Relaxed surfaces of GeTePd8 (P-4)

Miller indices refer to the conventional cell with roughly a = 5.3 Å, c = 5.7 Å. A slab's termination, or an adsorbate's site, needn't be the most stable one. Unless it was free, the lattice is the bulk crystal's, which may come from another functional.

A (001) slab (4 Ge, 32 Pd and 4 Te atoms), relaxed in RPBE:
40
Lattice="7.5825 0 0 0 7.5825 0 0 0 26.2116" pbc="T T F"
Te 3.791 0 7.194
Pd 6.219 0.474 8.114
Pd 1.363 7.109 8.114
Pd 5.403 3.163 8.381
Pd 2.179 4.42 8.381
Pd 0.436 2.326 9.199
Pd 7.146 5.256 9.199
Pd 3.123 1.514 9.261
Pd 4.46 6.069 9.261
Ge 0 0 10.137
Ge 3.791 3.791 10.094
Pd 5.309 0.687 10.894
Pd 2.273 6.895 10.894
Pd 6.159 3.325 11.062
Pd 1.423 4.257 11.062
Pd 3.25 2.422 12.133
Pd 4.332 5.16 12.133
Pd 0.587 1.391 12.153
Pd 6.995 6.191 12.153
Te 3.791 0 12.962
Te 0 3.791 13.25
Pd 6.191 0.587 14.059
Pd 5.16 3.25 14.079
Pd 2.422 4.332 14.079
Pd 1.391 6.995 14.059
Pd 3.325 1.423 15.15
Pd 4.257 6.159 15.15
Pd 0.687 2.273 15.317
Pd 6.895 5.309 15.317
Ge 0 0 16.074
Ge 3.791 3.791 16.117
Pd 5.256 0.436 17.012
Pd 6.069 3.123 16.95
Pd 1.514 4.46 16.95
Pd 2.326 7.146 17.012
Pd 3.163 2.179 17.831
Pd 4.42 5.403 17.831
Pd 0.474 1.363 18.097
Pd 7.109 6.219 18.097
Te 0 3.791 19.018

A (001) slab with H added as an adsorbate (4 Ge, 1 H, 32 Pd and 4 Te atoms), relaxed in RPBE with the first 29 atoms held:
41
Lattice="7.5825 0 0 0 7.5825 0 0 0 26.2116" pbc="T T F"
Te 3.791 0 5.944
Pd 6.219 0.474 6.864
Pd 1.363 7.109 6.864
Pd 5.403 3.163 7.131
Pd 2.179 4.42 7.131
Pd 0.436 2.326 7.949
Pd 7.146 5.256 7.949
Pd 3.123 1.514 8.011
Pd 4.46 6.069 8.011
Ge 3.791 3.791 8.844
Ge 0 0 8.887
Pd 5.309 0.687 9.644
Pd 2.273 6.895 9.644
Pd 6.159 3.325 9.812
Pd 1.423 4.257 9.812
Pd 0.587 1.391 10.903
Pd 3.25 2.422 10.883
Pd 4.332 5.16 10.883
Pd 6.995 6.191 10.903
Te 3.791 0 11.712
Te 0 3.791 12
Pd 6.191 0.587 12.809
Pd 5.16 3.25 12.829
Pd 2.422 4.332 12.829
Pd 1.391 6.995 12.809
Pd 3.325 1.423 13.9
Pd 4.257 6.159 13.9
Pd 0.687 2.273 14.067
Pd 6.895 5.309 14.067
Ge 0.066 0.007 14.839
Ge 3.699 3.826 14.868
Pd 5.98 2.85 15.486
Pd 5.342 0.236 15.798
Pd 1.451 4.343 15.811
Pd 2.425 7.05 15.824
Pd 4.764 5.197 16.593
Pd 3.444 2.134 16.651
Pd 0.618 1.537 16.814
H 2.27 0.767 17.002
Pd 7.408 6.361 16.981
Te 7.012 3.853 17.654

A (001) slab with H added as an adsorbate (4 Ge, 1 H, 32 Pd and 4 Te atoms), relaxed in RPBE with the first 29 atoms held:
41
Lattice="7.5825 0 0 0 7.5825 0 0 0 26.2116" pbc="T T F"
Te 3.791 0 5.944
Pd 6.219 0.474 6.864
Pd 1.363 7.109 6.864
Pd 5.403 3.163 7.131
Pd 2.179 4.42 7.131
Pd 0.436 2.326 7.949
Pd 7.146 5.256 7.949
Pd 3.123 1.514 8.011
Pd 4.46 6.069 8.011
Ge 3.791 3.791 8.844
Ge 0 0 8.887
Pd 5.309 0.687 9.644
Pd 2.273 6.895 9.644
Pd 6.159 3.325 9.812
Pd 1.423 4.257 9.812
Pd 0.587 1.391 10.903
Pd 3.25 2.422 10.883
Pd 4.332 5.16 10.883
Pd 6.995 6.191 10.903
Te 3.791 0 11.712
Te 0 3.791 12
Pd 6.191 0.587 12.809
Pd 5.16 3.25 12.829
Pd 2.422 4.332 12.829
Pd 1.391 6.995 12.809
Pd 3.325 1.423 13.9
Pd 4.257 6.159 13.9
Pd 0.687 2.273 14.067
Pd 6.895 5.309 14.067
Ge 0 0 14.817
Ge 3.791 3.791 14.886
Pd 6.076 3.144 15.693
Pd 1.506 4.438 15.693
Pd 5.237 0.466 15.774
Pd 2.346 7.116 15.774
Pd 3.124 2.161 16.589
Pd 4.459 5.422 16.589
H 3.791 0 16.75
Pd 0.437 1.354 16.856
Pd 7.145 6.228 16.856
Te 0 3.791 17.773

A (001) slab (4 Ge, 32 Pd and 4 Te atoms), relaxed in RPBE with the first 29 atoms held:
40
Lattice="7.5825 0 0 0 7.5825 0 0 0 26.2116" pbc="T T F"
Te 3.791 0 5.944
Pd 6.219 0.474 6.864
Pd 1.363 7.109 6.864
Pd 5.403 3.163 7.131
Pd 2.179 4.42 7.131
Pd 0.436 2.326 7.949
Pd 7.146 5.256 7.949
Pd 3.123 1.514 8.011
Pd 4.46 6.069 8.011
Ge 3.791 3.791 8.844
Ge 0 0 8.887
Pd 5.309 0.687 9.644
Pd 2.273 6.895 9.644
Pd 6.159 3.325 9.812
Pd 1.423 4.257 9.812
Pd 0.587 1.391 10.903
Pd 3.25 2.422 10.883
Pd 4.332 5.16 10.883
Pd 6.995 6.191 10.903
Te 3.791 0 11.712
Te 0 3.791 12
Pd 6.191 0.587 12.809
Pd 5.16 3.25 12.829
Pd 2.422 4.332 12.829
Pd 1.391 6.995 12.809
Pd 3.325 1.423 13.9
Pd 4.257 6.159 13.9
Pd 0.687 2.273 14.067
Pd 6.895 5.309 14.067
Ge 0.053 0.01 14.841
Ge 3.689 3.827 14.88
Pd 5.963 2.866 15.49
Pd 5.303 0.253 15.805
Pd 1.428 4.362 15.822
Pd 2.378 7.07 15.788
Pd 3.31 2.112 16.573
Pd 4.724 5.22 16.604
Pd 0.596 1.526 16.796
Pd 7.376 6.381 16.983
Te 7.017 3.862 17.652
